Relaxed structures from a DFT study of aniline adsorbed on fluorinated wurtzite ZnO(10-10), with 11.9 F per nm²

They can include metastable forms and reference structures, such as a clean host or a free molecule. Learned potentials proposed many of the starting structures, and made any amorphous part.

A slab (C6F32H7NO48Zn64), relaxed in r2SCAN+rVV10 with the first 72 atoms held:
158
Lattice="12.9027 0 0 0 10.3924 0 0 0 34" pbc="T T F"
F 0.228 5.084 5
F 6.679 5.086 5.002
F 0.231 10.291 5
F 6.679 10.28 5.001
F 3.348 4.795 5.56
F 9.8 4.792 5.567
F 3.35 9.99 5.565
F 9.803 9.985 5.575
Zn 5.143 0.086 6.165
Zn 11.598 0.092 6.163
Zn 5.142 5.278 6.165
Zn 11.596 5.282 6.166
Zn 1.609 5.006 6.352
Zn 8.059 5.004 6.354
Zn 1.609 10.204 6.354
Zn 8.057 10.197 6.355
O 4.894 1.881 6.752
O 11.345 1.885 6.753
O 4.891 7.072 6.755
O 11.343 7.074 6.755
F 1.657 1.815 6.924
F 8.106 1.809 6.923
F 1.655 7.01 6.924
F 8.105 7.008 6.924
Zn 6.365 2.623 7.646
Zn 12.816 2.628 7.646
O 0.067 4.546 7.565
O 6.515 4.541 7.564
Zn 6.362 7.818 7.645
Zn 12.815 7.821 7.645
O 0.065 9.74 7.562
O 6.511 9.736 7.564
Zn 3.394 2.386 7.68
Zn 9.843 2.387 7.68
Zn 3.392 7.582 7.68
Zn 9.842 7.583 7.68
F 2.96 4.326 7.984
F 9.396 4.321 7.989
F 2.952 9.521 7.987
F 9.393 9.515 7.994
Zn 0.012 5.168 9.414
Zn 6.463 5.165 9.413
Zn 0.011 10.362 9.412
Zn 6.462 10.361 9.413
O 0.015 1.943 9.505
O 6.466 1.941 9.506
O 0.015 7.141 9.506
O 6.466 7.138 9.506
O 3.229 1.921 9.574
O 9.68 1.92 9.573
O 3.228 7.118 9.574
O 9.68 7.115 9.574
Zn 3.212 5.186 9.766
Zn 9.664 5.185 9.766
Zn 3.213 10.382 9.767
Zn 9.664 10.382 9.767
Zn 1.595 2.583 10.441
Zn 4.875 2.57 10.447
Zn 8.046 2.583 10.441
Zn 11.327 2.569 10.447
Zn 1.595 7.781 10.441
Zn 4.876 7.765 10.447
Zn 8.047 7.78 10.441
Zn 11.326 7.766 10.447
O 1.552 4.545 10.519
O 4.884 4.542 10.481
O 8.002 4.544 10.52
O 11.336 4.541 10.481
O 1.551 9.742 10.519
O 4.884 9.737 10.481
O 8.002 9.741 10.52
O 11.336 9.738 10.481
O 4.914 1.95 12.311
O 1.614 1.961 12.302
O 8.029 1.98 12.32
Zn 4.88 5.187 12.342
Zn 11.338 5.153 12.345
O 1.576 7.135 12.297
O 8.006 7.149 12.311
O 11.333 7.128 12.344
O 4.889 7.157 12.333
Zn 11.345 10.387 12.347
Zn 1.561 0.002 12.381
Zn 7.997 0.015 12.374
O 11.346 1.972 12.361
Zn 1.55 5.175 12.377
Zn 8.009 5.184 12.376
Zn 4.886 10.371 12.354
Zn 9.667 7.842 13.018
Zn 3.254 2.592 13.085
Zn 3.216 7.805 13.069
Zn 9.676 2.551 13.155
O 3.216 4.541 13.218
O 3.219 9.746 13.235
O 9.67 9.77 13.202
O 9.678 4.518 13.256
O 12.884 4.486 13.337
O 6.439 4.566 13.335
O 6.449 9.752 13.343
O 12.896 9.762 13.319
Zn 0.059 2.503 13.431
Zn 6.461 2.59 13.389
Zn 0.032 7.814 13.361
Zn 6.459 7.781 13.409
F 3.515 1.817 14.887
F 3.181 6.994 14.874
F 9.35 7.109 14.85
F 9.416 1.697 14.951
Zn 3.366 5.008 15.103
Zn 9.763 5.135 15.062
Zn 12.835 5.249 15.108
Zn 9.838 10.134 15.133
Zn 3.335 10.214 15.131
Zn 6.326 0.062 15.195
O 0.395 1.775 15.163
O 6.504 1.982 15.227
Zn 6.263 5.249 15.185
O 0.23 7.15 15.152
O 6.438 7.168 15.263
Zn 12.758 10.36 15.262
F 1.619 4.508 15.906
F 8.059 4.566 15.881
O 11.313 9.383 15.949
F 8.076 9.634 15.921
F 1.664 9.589 15.973
O 4.822 4.479 16.095
O 4.845 9.727 16.089
O 11.245 5.306 16.186
Zn 4.924 2.619 16.528
Zn 7.903 2.555 16.477
Zn 11.476 7.52 16.457
Zn 1.556 7.603 16.506
Zn 7.944 7.649 16.473
Zn 1.359 2.549 16.572
Zn 5.024 7.907 16.605
F 3.083 2.332 17.331
F 9.603 2.831 17.32
F 3.263 7.434 17.348
F 9.622 7.359 17.38
Zn 11.116 4.032 17.636
F 6.444 2.429 17.768
F 12.807 3.14 17.772
F 0.064 7.394 17.772
F 6.544 7.706 17.836
H 10.367 6.066 18.86
H 8.121 6.358 19.017
N 10.481 5.12 19.229
C 8.063 5.4 19.52
H 5.941 5.494 19.749
C 9.209 4.654 19.751
C 6.834 4.913 19.948
H 11.188 5.158 19.959
C 9.146 3.436 20.414
H 10.046 2.85 20.566
C 6.758 3.699 20.615
C 7.916 2.967 20.853
H 5.798 3.311 20.932
H 7.86 2.012 21.362

A slab (C6F32H7NO48Zn64), relaxed in r2SCAN+rVV10 with the first 72 atoms held:
158
Lattice="12.9027 0 0 0 10.3924 0 0 0 34" pbc="T T F"
F 0.228 5.084 5
F 6.679 5.086 5.002
F 0.231 10.291 5
F 6.679 10.28 5.001
F 3.348 4.795 5.56
F 9.8 4.792 5.567
F 3.35 9.99 5.565
F 9.803 9.985 5.575
Zn 5.143 0.086 6.165
Zn 11.598 0.092 6.163
Zn 5.142 5.278 6.165
Zn 11.596 5.282 6.166
Zn 1.609 5.006 6.352
Zn 8.059 5.004 6.354
Zn 1.609 10.204 6.354
Zn 8.057 10.197 6.355
O 4.894 1.881 6.752
O 11.345 1.885 6.753
O 4.891 7.072 6.755
O 11.343 7.074 6.755
F 1.657 1.815 6.924
F 8.106 1.809 6.923
F 1.655 7.01 6.924
F 8.105 7.008 6.924
Zn 6.365 2.623 7.646
Zn 12.816 2.628 7.646
O 0.067 4.546 7.565
O 6.515 4.541 7.564
Zn 6.362 7.818 7.645
Zn 12.815 7.821 7.645
O 0.065 9.74 7.562
O 6.511 9.736 7.564
Zn 3.394 2.386 7.68
Zn 9.843 2.387 7.68
Zn 3.392 7.582 7.68
Zn 9.842 7.583 7.68
F 2.96 4.326 7.984
F 9.396 4.321 7.989
F 2.952 9.521 7.987
F 9.393 9.515 7.994
Zn 0.012 5.168 9.414
Zn 6.463 5.165 9.413
Zn 0.011 10.362 9.412
Zn 6.462 10.361 9.413
O 0.015 1.943 9.505
O 6.466 1.941 9.506
O 0.015 7.141 9.506
O 6.466 7.138 9.506
O 3.229 1.921 9.574
O 9.68 1.92 9.573
O 3.228 7.118 9.574
O 9.68 7.115 9.574
Zn 3.212 5.186 9.766
Zn 9.664 5.185 9.766
Zn 3.213 10.382 9.767
Zn 9.664 10.382 9.767
Zn 1.595 2.583 10.441
Zn 4.875 2.57 10.447
Zn 8.046 2.583 10.441
Zn 11.327 2.569 10.447
Zn 1.595 7.781 10.441
Zn 4.876 7.765 10.447
Zn 8.047 7.78 10.441
Zn 11.326 7.766 10.447
O 1.552 4.545 10.519
O 4.884 4.542 10.481
O 8.002 4.544 10.52
O 11.336 4.541 10.481
O 1.551 9.742 10.519
O 4.884 9.737 10.481
O 8.002 9.741 10.52
O 11.336 9.738 10.481
O 1.555 1.94 12.303
O 4.888 1.92 12.34
O 8.024 1.935 12.3
O 11.335 1.961 12.327
Zn 11.334 5.18 12.348
O 11.361 7.149 12.309
O 1.579 7.176 12.318
O 8.068 7.157 12.295
Zn 11.33 10.384 12.337
Zn 1.561 5.21 12.374
Zn 4.896 5.179 12.351
Zn 8.012 5.198 12.382
O 4.898 7.161 12.362
Zn 4.882 10.339 12.357
Zn 1.581 10.368 12.39
Zn 7.99 10.368 12.384
Zn 3.221 2.621 13.018
Zn 9.663 2.612 13.061
Zn 9.7 7.794 13.081
O 3.221 4.549 13.2
O 9.674 4.552 13.236
Zn 3.23 7.741 13.155
O 9.667 9.742 13.219
O -0.001 4.564 13.331
O 6.45 4.551 13.311
O 3.238 9.701 13.306
O 12.891 9.758 13.324
Zn 0.009 2.594 13.377
Zn 6.48 2.603 13.378
Zn 6.514 7.705 13.424
Zn 0.008 7.783 13.375
O 6.426 9.688 13.369
F 2.891 1.844 14.819
F 9.659 1.817 14.875
F 2.906 6.838 14.916
F 9.986 7.014 14.878
Zn 3.389 4.899 15.136
Zn 9.799 5.015 15.131
O 6.922 6.954 15.127
Zn 9.821 10.221 15.1
Zn 3.349 10.284 15.14
Zn 6.368 0.04 15.158
Zn 12.702 0.073 15.156
O 6.679 1.94 15.17
O 12.87 1.994 15.233
Zn 12.775 5.252 15.181
O 0.035 7.181 15.225
Zn 6.329 5.172 15.25
O 4.892 4.203 15.938
F 1.607 4.444 15.906
F 8.089 9.705 15.901
F 1.574 9.807 15.874
F 8.134 4.388 15.974
O 11.305 4.53 16.103
O 11.278 9.702 16.104
O 4.809 0.119 16.296
Zn 1.473 2.442 16.424
Zn 1.471 7.781 16.407
Zn 5.031 2.345 16.506
Zn 8.008 2.413 16.514
Zn 7.874 7.729 16.544
Zn 11.391 7.825 16.477
Zn 11.457 2.695 16.576
F 3.212 8.149 17.108
F 3.158 2.363 17.285
F 9.594 7.518 17.325
F 9.717 2.22 17.351
F 6.433 8.306 17.722
F 6.537 2.261 17.797
F 0.067 2.352 17.824
F 0.033 7.716 17.761
Zn 4.734 9.245 17.757
H 0.103 0.675 18.95
H 12.711 9.379 19.098
H 2.252 1.627 19.321
N 0.376 10.176 19.344
C 2.612 0.627 19.518
C 3.962 0.393 19.649
H 4.663 1.218 19.576
C 1.689 9.955 19.576
C 2.165 8.661 19.893
C 4.456 9.471 19.866
H 1.454 7.848 19.975
C 3.511 8.431 20.045
H 5.494 9.319 20.143
H 3.862 7.431 20.274

A slab (C6F32H7NO48Zn64), relaxed in r2SCAN+rVV10 with the first 72 atoms held:
158
Lattice="12.9027 0 0 0 10.3924 0 0 0 34" pbc="T T F"
F 0.228 5.084 5
F 6.679 5.086 5.002
F 0.231 10.291 5
F 6.679 10.28 5.001
F 3.348 4.795 5.56
F 9.8 4.792 5.567
F 3.35 9.99 5.565
F 9.803 9.985 5.575
Zn 5.143 0.086 6.165
Zn 11.598 0.092 6.163
Zn 5.142 5.278 6.165
Zn 11.596 5.282 6.166
Zn 1.609 5.006 6.352
Zn 8.059 5.004 6.354
Zn 1.609 10.204 6.354
Zn 8.057 10.197 6.355
O 4.894 1.881 6.752
O 11.345 1.885 6.753
O 4.891 7.072 6.755
O 11.343 7.074 6.755
F 1.657 1.815 6.924
F 8.106 1.809 6.923
F 1.655 7.01 6.924
F 8.105 7.008 6.924
Zn 6.365 2.623 7.646
Zn 12.816 2.628 7.646
O 0.067 4.546 7.565
O 6.515 4.541 7.564
Zn 6.362 7.818 7.645
Zn 12.815 7.821 7.645
O 0.065 9.74 7.562
O 6.511 9.736 7.564
Zn 3.394 2.386 7.68
Zn 9.843 2.387 7.68
Zn 3.392 7.582 7.68
Zn 9.842 7.583 7.68
F 2.96 4.326 7.984
F 9.396 4.321 7.989
F 2.952 9.521 7.987
F 9.393 9.515 7.994
Zn 0.012 5.168 9.414
Zn 6.463 5.165 9.413
Zn 0.011 10.362 9.412
Zn 6.462 10.361 9.413
O 0.015 1.943 9.505
O 6.466 1.941 9.506
O 0.015 7.141 9.506
O 6.466 7.138 9.506
O 3.229 1.921 9.574
O 9.68 1.92 9.573
O 3.228 7.118 9.574
O 9.68 7.115 9.574
Zn 3.212 5.186 9.766
Zn 9.664 5.185 9.766
Zn 3.213 10.382 9.767
Zn 9.664 10.382 9.767
Zn 1.595 2.583 10.441
Zn 4.875 2.57 10.447
Zn 8.046 2.583 10.441
Zn 11.327 2.569 10.447
Zn 1.595 7.781 10.441
Zn 4.876 7.765 10.447
Zn 8.047 7.78 10.441
Zn 11.326 7.766 10.447
O 1.552 4.545 10.519
O 4.884 4.542 10.481
O 8.002 4.544 10.52
O 11.336 4.541 10.481
O 1.551 9.742 10.519
O 4.884 9.737 10.481
O 8.002 9.741 10.52
O 11.336 9.738 10.481
O 4.882 1.932 12.344
O 8.028 1.938 12.297
O 1.556 1.953 12.311
O 11.341 1.961 12.332
Zn 4.894 5.191 12.347
O 11.367 7.146 12.312
O 1.578 7.177 12.321
O 8.067 7.157 12.302
Zn 4.886 10.348 12.345
Zn 11.331 10.383 12.342
Zn 1.547 5.212 12.373
Zn 8.014 5.198 12.381
Zn 11.337 5.176 12.354
O 4.894 7.169 12.361
Zn 1.557 10.38 12.376
Zn 8.002 10.37 12.377
Zn 3.217 2.647 13.018
Zn 9.669 2.609 13.069
Zn 9.706 7.788 13.086
O 9.671 4.55 13.236
O 3.219 4.575 13.203
Zn 3.225 7.746 13.157
O 9.668 9.736 13.218
O -0.001 4.558 13.344
O 6.445 4.566 13.318
O 3.226 9.714 13.256
O 6.432 9.681 13.336
O 12.891 9.761 13.334
Zn 0.008 2.587 13.407
Zn 6.484 2.618 13.36
Zn 6.51 7.698 13.431
Zn 0.01 7.785 13.392
F 9.637 1.798 14.874
F 2.9 1.916 14.851
F 9.971 7.011 14.887
F 2.969 6.895 14.957
Zn 6.386 0.055 15.105
Zn 3.386 4.939 15.134
Zn 9.79 5.015 15.133
Zn 9.817 10.205 15.103
Zn 3.311 10.333 15.061
Zn 12.713 0.055 15.183
O 6.687 1.954 15.151
Zn 12.779 5.259 15.197
O 6.846 6.968 15.164
O 0.056 7.179 15.232
O 12.89 1.974 15.259
Zn 6.307 5.16 15.262
O 4.861 4.183 15.948
F 1.626 4.436 15.924
F 8.071 9.704 15.905
F 1.607 9.768 15.881
F 8.117 4.394 15.975
O 11.299 4.527 16.091
O 11.273 9.678 16.094
O 4.795 0.117 16.181
Zn 5.025 2.32 16.455
Zn 8.008 2.407 16.508
Zn 1.491 2.452 16.472
Zn 1.451 7.759 16.483
Zn 11.375 7.818 16.529
Zn 11.476 2.706 16.607
Zn 7.809 7.745 16.572
F 9.714 2.236 17.348
F 9.534 7.53 17.329
F 3.149 8.045 17.327
F 3.164 2.154 17.385
Zn 4.668 9.241 17.639
F 6.514 2.194 17.771
F 0.092 2.483 17.836
F 12.893 7.64 17.773
F 6.355 8.342 17.77
H 3.849 0.887 18.806
H 1.578 0.999 18.966
N 4.033 10.357 19.211
C 1.606 0.078 19.537
H 12.39 0.017 19.805
C 2.812 9.836 19.797
H 4.763 0.075 19.91
C 0.428 9.92 20.026
C 2.858 8.669 20.546
H 3.806 8.171 20.723
C 0.461 8.754 20.778
C 1.677 8.136 21.043
H 12.443 8.317 21.143
H 1.707 7.221 21.622

A slab (C6F32H7NO48Zn64), relaxed in r2SCAN+rVV10 with the first 72 atoms held:
158
Lattice="12.9027 0 0 0 10.3924 0 0 0 34" pbc="T T F"
F 0.228 5.084 5
F 6.679 5.086 5.002
F 0.231 10.291 5
F 6.679 10.28 5.001
F 3.348 4.795 5.56
F 9.8 4.792 5.567
F 3.35 9.99 5.565
F 9.803 9.985 5.575
Zn 5.143 0.086 6.165
Zn 11.598 0.092 6.163
Zn 5.142 5.278 6.165
Zn 11.596 5.282 6.166
Zn 1.609 5.006 6.352
Zn 8.059 5.004 6.354
Zn 1.609 10.204 6.354
Zn 8.057 10.197 6.355
O 4.894 1.881 6.752
O 11.345 1.885 6.753
O 4.891 7.072 6.755
O 11.343 7.074 6.755
F 1.657 1.815 6.924
F 8.106 1.809 6.923
F 1.655 7.01 6.924
F 8.105 7.008 6.924
Zn 6.365 2.623 7.646
Zn 12.816 2.628 7.646
O 0.067 4.546 7.565
O 6.515 4.541 7.564
Zn 6.362 7.818 7.645
Zn 12.815 7.821 7.645
O 0.065 9.74 7.562
O 6.511 9.736 7.564
Zn 3.394 2.386 7.68
Zn 9.843 2.387 7.68
Zn 3.392 7.582 7.68
Zn 9.842 7.583 7.68
F 2.96 4.326 7.984
F 9.396 4.321 7.989
F 2.952 9.521 7.987
F 9.393 9.515 7.994
Zn 0.012 5.168 9.414
Zn 6.463 5.165 9.413
Zn 0.011 10.362 9.412
Zn 6.462 10.361 9.413
O 0.015 1.943 9.505
O 6.466 1.941 9.506
O 0.015 7.141 9.506
O 6.466 7.138 9.506
O 3.229 1.921 9.574
O 9.68 1.92 9.573
O 3.228 7.118 9.574
O 9.68 7.115 9.574
Zn 3.212 5.186 9.766
Zn 9.664 5.185 9.766
Zn 3.213 10.382 9.767
Zn 9.664 10.382 9.767
Zn 1.595 2.583 10.441
Zn 4.875 2.57 10.447
Zn 8.046 2.583 10.441
Zn 11.327 2.569 10.447
Zn 1.595 7.781 10.441
Zn 4.876 7.765 10.447
Zn 8.047 7.78 10.441
Zn 11.326 7.766 10.447
O 1.552 4.545 10.519
O 4.884 4.542 10.481
O 8.002 4.544 10.52
O 11.336 4.541 10.481
O 1.551 9.742 10.519
O 4.884 9.737 10.481
O 8.002 9.741 10.52
O 11.336 9.738 10.481
O 1.62 1.951 12.285
O 4.918 1.952 12.315
O 8.029 1.966 12.319
Zn 4.888 5.172 12.348
Zn 11.339 5.169 12.347
O 1.546 7.149 12.309
O 4.879 7.148 12.342
O 11.326 7.141 12.341
O 8 7.154 12.309
Zn 4.891 10.376 12.348
Zn 8.009 0.002 12.376
O 11.36 1.96 12.356
Zn 1.558 5.188 12.376
Zn 8.021 5.189 12.378
Zn 1.549 10.387 12.384
Zn 11.355 10.371 12.351
Zn 3.205 7.81 13.047
Zn 9.66 7.824 13.045
Zn 3.249 2.584 13.085
Zn 9.685 2.57 13.11
O 3.218 4.534 13.218
O 9.682 4.521 13.236
O 3.224 9.746 13.221
O 9.678 9.76 13.225
O 12.893 4.533 13.344
O 6.453 4.553 13.335
O 6.451 9.74 13.333
O 12.897 9.732 13.334
Zn 0.07 2.559 13.39
Zn 6.468 2.578 13.396
Zn 0.006 7.777 13.412
Zn 6.458 7.77 13.411
F 2.981 6.968 14.84
F 9.372 6.965 14.816
F 3.509 1.812 14.889
F 9.422 1.775 14.933
O 0.517 1.831 15.09
Zn 3.362 5.009 15.102
Zn 9.799 5.017 15.101
Zn 3.357 10.206 15.114
Zn 9.849 10.214 15.128
Zn 6.327 0.029 15.186
Zn 12.811 0.065 15.225
O 6.488 1.95 15.239
Zn 6.312 5.233 15.185
Zn 12.786 5.189 15.184
O 0.057 7.119 15.244
O 6.479 7.154 15.267
F 8.073 4.472 15.914
F 1.674 9.553 15.911
F 8.101 9.637 15.888
F 1.634 4.521 15.961
O 11.344 9.641 16.037
O 4.836 4.502 16.073
O 4.85 9.692 16.08
O 11.262 4.706 16.184
Zn 1.514 2.499 16.525
Zn 7.912 2.467 16.47
Zn 4.978 2.65 16.535
Zn 1.584 7.578 16.458
Zn 8.013 7.638 16.457
Zn 11.566 7.824 16.583
Zn 5.079 7.888 16.621
F 9.757 7.434 17.231
F 3.312 7.371 17.291
F 3.201 2.303 17.357
F 9.523 2.422 17.484
Zn 11.216 3.448 17.56
F 6.48 2.526 17.802
F 0.086 2.693 17.834
F 0.174 7.598 17.82
F 6.621 7.766 17.817
N 10.953 3.823 19.549
H 8.299 4.017 19.453
C 8.792 4.954 19.695
C 10.176 5.015 19.801
H 6.971 6.074 19.8
H 10.477 3.002 19.913
C 8.049 6.11 19.894
H 11.867 3.874 19.986
C 10.824 6.209 20.081
H 11.907 6.252 20.124
C 8.682 7.311 20.188
C 10.067 7.358 20.279
H 8.094 8.21 20.321
H 10.571 8.293 20.488

A slab (C6F32H7NO48Zn64), relaxed in r2SCAN+rVV10 with the first 72 atoms held:
158
Lattice="12.9027 0 0 0 10.3924 0 0 0 34" pbc="T T F"
F 0.228 5.084 5
F 6.679 5.086 5.002
F 0.231 10.291 5
F 6.679 10.28 5.001
F 3.348 4.795 5.56
F 9.8 4.792 5.567
F 3.35 9.99 5.565
F 9.803 9.985 5.575
Zn 5.143 0.086 6.165
Zn 11.598 0.092 6.163
Zn 5.142 5.278 6.165
Zn 11.596 5.282 6.166
Zn 1.609 5.006 6.352
Zn 8.059 5.004 6.354
Zn 1.609 10.204 6.354
Zn 8.057 10.197 6.355
O 4.894 1.881 6.752
O 11.345 1.885 6.753
O 4.891 7.072 6.755
O 11.343 7.074 6.755
F 1.657 1.815 6.924
F 8.106 1.809 6.923
F 1.655 7.01 6.924
F 8.105 7.008 6.924
Zn 6.365 2.623 7.646
Zn 12.816 2.628 7.646
O 0.067 4.546 7.565
O 6.515 4.541 7.564
Zn 6.362 7.818 7.645
Zn 12.815 7.821 7.645
O 0.065 9.74 7.562
O 6.511 9.736 7.564
Zn 3.394 2.386 7.68
Zn 9.843 2.387 7.68
Zn 3.392 7.582 7.68
Zn 9.842 7.583 7.68
F 2.96 4.326 7.984
F 9.396 4.321 7.989
F 2.952 9.521 7.987
F 9.393 9.515 7.994
Zn 0.012 5.168 9.414
Zn 6.463 5.165 9.413
Zn 0.011 10.362 9.412
Zn 6.462 10.361 9.413
O 0.015 1.943 9.505
O 6.466 1.941 9.506
O 0.015 7.141 9.506
O 6.466 7.138 9.506
O 3.229 1.921 9.574
O 9.68 1.92 9.573
O 3.228 7.118 9.574
O 9.68 7.115 9.574
Zn 3.212 5.186 9.766
Zn 9.664 5.185 9.766
Zn 3.213 10.382 9.767
Zn 9.664 10.382 9.767
Zn 1.595 2.583 10.441
Zn 4.875 2.57 10.447
Zn 8.046 2.583 10.441
Zn 11.327 2.569 10.447
Zn 1.595 7.781 10.441
Zn 4.876 7.765 10.447
Zn 8.047 7.78 10.441
Zn 11.326 7.766 10.447
O 1.552 4.545 10.519
O 4.884 4.542 10.481
O 8.002 4.544 10.52
O 11.336 4.541 10.481
O 1.551 9.742 10.519
O 4.884 9.737 10.481
O 8.002 9.741 10.52
O 11.336 9.738 10.481
O 11.341 1.95 12.344
O 1.554 1.965 12.314
O 8.002 1.959 12.316
Zn 11.354 5.182 12.338
O 4.9 7.144 12.346
O 1.536 7.152 12.3
O 8.002 7.163 12.319
O 11.339 7.156 12.348
Zn 4.911 10.379 12.341
Zn 11.354 10.366 12.346
Zn 1.57 0.002 12.37
O 4.894 1.961 12.352
Zn 1.58 5.188 12.377
Zn 4.904 5.165 12.351
Zn 8.021 5.199 12.37
Zn 8.02 10.387 12.377
Zn 9.665 2.604 13.044
Zn 3.214 7.798 13.005
Zn 3.219 2.603 13.064
Zn 9.664 7.801 13.059
O 3.238 4.538 13.237
O 9.689 4.543 13.214
O 3.239 9.731 13.198
O 9.688 9.741 13.232
O 0.007 4.556 13.335
O 6.469 4.552 13.342
O 0.012 9.746 13.343
Zn 0.01 2.586 13.4
Zn 6.47 2.581 13.428
Zn 0.015 7.773 13.413
Zn 6.464 7.785 13.426
O 6.459 9.756 13.352
F 2.943 1.702 14.833
F 2.868 6.944 14.767
F 9.436 1.776 14.852
F 9.452 6.948 14.858
Zn 3.406 5.04 15.132
Zn 9.858 4.982 15.103
Zn 3.415 10.152 15.088
Zn 9.861 10.211 15.116
Zn 6.357 0.029 15.211
Zn 12.831 0.043 15.185
Zn 12.793 5.232 15.18
Zn 6.384 5.273 15.18
O 0.055 1.971 15.261
O 6.523 1.952 15.284
O 0.03 7.157 15.28
O 6.539 7.187 15.286
F 8.125 4.429 15.895
F 1.653 4.464 15.891
F 1.676 9.599 15.883
F 8.128 9.648 15.916
O 4.906 4.534 16.061
O 11.33 4.491 16.094
O 4.874 9.68 16.101
O 11.344 9.749 16.108
Zn 1.602 2.455 16.408
Zn 1.622 7.604 16.422
Zn 8.073 2.432 16.472
Zn 8.09 7.634 16.461
Zn 5.167 2.739 16.636
Zn 11.58 2.681 16.633
Zn 11.589 7.923 16.615
Zn 5.16 7.913 16.741
F 3.368 7.194 17.147
F 3.332 2.389 17.213
F 9.803 2.204 17.292
F 9.821 7.462 17.289
F 0.233 2.467 17.83
F 6.692 2.56 17.836
F 0.259 7.828 17.818
F 6.732 7.674 17.855
H 0.53 9.559 18.963
H 0.717 0.88 19.067
N 1.082 10.351 19.257
H 2.309 8.024 19.412
C 2.968 8.879 19.494
C 2.42 10.173 19.453
C 3.276 0.885 19.627
H 2.854 1.882 19.632
H 4.747 7.703 19.641
C 4.336 8.706 19.61
C 4.641 0.7 19.733
C 5.189 9.808 19.704
H 5.292 1.56 19.831
H 6.259 9.662 19.773
